Relaxed point defects in Bi4Sr9Ba3Br12 (Pmmm)

Each is one defect in a periodic cell, named by the atoms that it adds and removes. Nearby atoms may have rearranged, and its site needn't be the most stable one. Unless it was free, the lattice is the bulk crystal's, which may come from another functional.

One interstitial H atom (Ba6Bi8Br24HSr18, charge +1), loosely relaxed in r2SCAN:
57
Lattice="-9.2282 0 6.6846 -9.2282 0 -6.6846 0 -18.4556 0" pbc="T T T"
Br -9.229 -4.764 -6.679
Bi -9.23 -0.011 -6.681
H -9.243 -10.639 -5.681
Br -11.456 -16.232 -3.357
Br -7.004 -16.233 -3.357
Br -11.549 -11.526 -3.404
Br -6.912 -11.528 -3.414
Br -11.577 -6.903 -3.356
Br -6.882 -6.903 -3.355
Ba -9.23 -9.191 -3.327
Ba -4.574 -4.508 -3.311
Br -11.467 -2.241 -3.34
Br -6.992 -2.241 -3.34
Sr -9.23 -0.007 -3.342
Sr -2.365 -11.583 -0.059
Bi -9.23 -18.452 0.003
Sr -16.162 -16.186 -0.015
Sr -11.519 -16.182 -0.004
Sr -6.94 -16.182 -0.004
Sr -2.297 -16.185 -0.011
Bi -13.833 -13.862 -0.021
Bi -4.627 -13.863 -0.022
Br -9.23 -13.818 -0.01
Sr -16.098 -11.586 -0.045
Sr -11.529 -11.566 -0.048
Sr -6.932 -11.568 -0.035
Br -13.847 -9.23 0.015
Bi -9.229 -9.224 -0.034
Br -4.612 -9.231 0.011
Sr -11.519 -6.886 0.006
Sr -6.941 -6.885 0.005
Bi -13.804 -4.58 0.032
Br -9.23 -4.632 0.006
Bi -4.655 -4.58 0.032
Sr -16.154 -2.279 0.02
Sr -11.517 -2.261 0.006
Sr -6.942 -2.26 0.005
Sr -2.305 -2.279 0.022
Br -13.847 -0.001 0
Br -4.613 -0.001 0
Sr -16.023 -6.861 0.081
Sr -2.436 -6.86 0.079
Ba -9.231 -9.291 3.24
Sr -9.23 -18.444 3.347
Br -11.466 -16.222 3.342
Br -6.993 -16.222 3.341
Ba -13.865 -13.951 3.321
Ba -4.596 -13.947 3.318
Br -6.897 -11.564 3.346
Br -11.566 -11.565 3.351
Ba -4.657 -4.51 3.373
Br -11.45 -2.221 3.368
Br -7.008 -2.221 3.368
Br -11.509 -6.932 3.469
Br -6.951 -6.935 3.473
Bi -9.229 -9.155 6.594
Br -9.23 -13.78 6.654

One interstitial H atom (Ba6Bi8Br24HSr18, charge -1), loosely relaxed in r2SCAN:
57
Lattice="-9.2282 0 6.6846 -9.2282 0 -6.6846 0 -18.4556 0" pbc="T T T"
H -7.066 -13.863 -4.902
Ba -4.834 -13.894 -3.476
Br -11.429 -16.261 -3.418
Br -11.524 -11.551 -3.446
Ba -9.283 -9.161 -3.325
Br -6.904 -6.856 -3.328
Br -11.539 -6.826 -3.348
Br -11.446 -2.271 -3.349
Br -7 -2.283 -3.334
Sr -9.258 -0.052 -3.336
Br -6.815 -16.585 -3.17
Br -6.694 -11.155 -3.162
Bi -13.715 -13.854 -0.163
Sr -2.364 -16.205 -0.148
Bi -4.639 -13.861 -0.105
Br -9.219 -13.838 -0.065
Sr -2.38 -11.507 -0.102
Bi -18.397 -18.385 0.002
Sr -11.53 -16.19 -0.014
Sr -6.951 -16.162 0.015
Sr -11.546 -11.513 -0.007
Sr -6.937 -11.546 0.007
Bi -18.404 -9.294 0.015
Bi -9.223 -9.198 0.011
Br -4.585 -9.169 0.009
Sr -16.087 -6.986 0.019
Sr -6.89 -6.918 0.004
Sr -2.238 -6.917 -0.009
Br -18.411 -4.615 0.006
Bi -13.839 -4.599 0.015
Br -9.186 -4.614 0.039
Bi -4.569 -4.598 0.014
Sr -6.902 -2.288 -0.008
Sr -2.221 -2.281 0.002
Sr -16.095 -2.21 0.02
Br -4.589 -0.054 -0.003
Bi -9.222 -0.03 -0.001
Br -13.76 -9.156 0.058
Sr -11.521 -6.907 0.066
Sr -11.516 -2.292 0.052
Br -13.767 -0.054 0.069
Sr -16.309 -15.836 0.43
Sr -16.3 -11.871 0.439
Br -6.896 -11.624 3.138
Br -7.002 -16.198 3.16
Sr -9.181 -18.388 3.345
Br -11.532 -16.266 3.279
Ba -4.58 -13.942 3.257
Br -11.625 -11.527 3.282
Ba -9.158 -9.326 3.357
Br -11.474 -6.894 3.382
Br -6.89 -6.915 3.357
Ba -13.8 -4.541 3.361
Ba -4.631 -4.527 3.354
Br -11.401 -2.235 3.378
Br -6.972 -2.196 3.352
Br -9.458 -13.84 6.316

One interstitial H atom (Ba6Bi8Br24HSr18, atomic moments summing to 0.5 μB), loosely relaxed in r2SCAN:
57
Lattice="-9.2282 0 6.6846 -9.2282 0 -6.6846 0 -18.4556 0" pbc="T T T"
Bi -9.214 -9.259 -6.666
Br -11.573 -11.547 -3.352
Br -11.48 -16.251 -3.328
Br -6.959 -16.339 -3.273
Br -6.868 -11.437 -3.259
Ba -9.272 -9.186 -3.331
Br -11.557 -6.865 -3.338
Br -6.904 -6.894 -3.328
Ba -13.852 -4.528 -3.329
Ba -4.604 -4.54 -3.321
Br -11.466 -2.235 -3.339
Br -6.999 -2.239 -3.334
Sr -9.255 -0.029 -3.332
Sr -2.329 -16.186 -0.073
Bi -4.627 -13.86 -0.063
Bi -13.718 -13.85 -0.13
Br -0.111 -13.838 -0.079
Bi -18.445 -18.425 0.006
Sr -11.487 -16.22 -0.019
Sr -6.945 -16.174 0.027
Br -9.251 -13.838 -0.017
Sr -11.509 -11.476 0.019
Sr -6.934 -11.54 0.025
Sr -2.343 -11.519 -0.015
Bi -9.219 -9.194 0.016
Br -4.609 -9.214 0.002
Sr -16.133 -6.943 0.02
Sr -6.904 -6.905 0.013
Sr -2.283 -6.912 0.006
Br -18.442 -4.615 0.007
Bi -13.85 -4.597 0.017
Br -9.224 -4.614 0.029
Bi -4.596 -4.598 0.015
Sr -16.145 -2.259 0.015
Sr -11.528 -2.292 0.047
Sr -6.92 -2.297 -0.001
Sr -2.272 -2.291 0.012
Bi -9.219 -0.03 0.006
Br -4.609 -0.011 -0.009
Br -13.847 -18.425 0.055
Br -13.842 -9.246 0.066
Sr -11.537 -6.902 0.059
Sr -16.202 -16.049 0.192
Sr -16.202 -11.667 0.218
H -15.624 -13.873 1.25
Br -6.922 -11.611 3.246
Sr -9.206 -18.432 3.349
Br -11.496 -16.238 3.31
Br -7.011 -16.202 3.274
Ba -13.909 -13.912 3.272
Ba -4.626 -13.931 3.264
Br -11.587 -11.55 3.3
Ba -9.191 -9.267 3.373
Br -11.52 -6.899 3.364
Br -6.895 -6.909 3.364
Br -11.444 -2.222 3.358
Br -6.984 -2.204 3.359
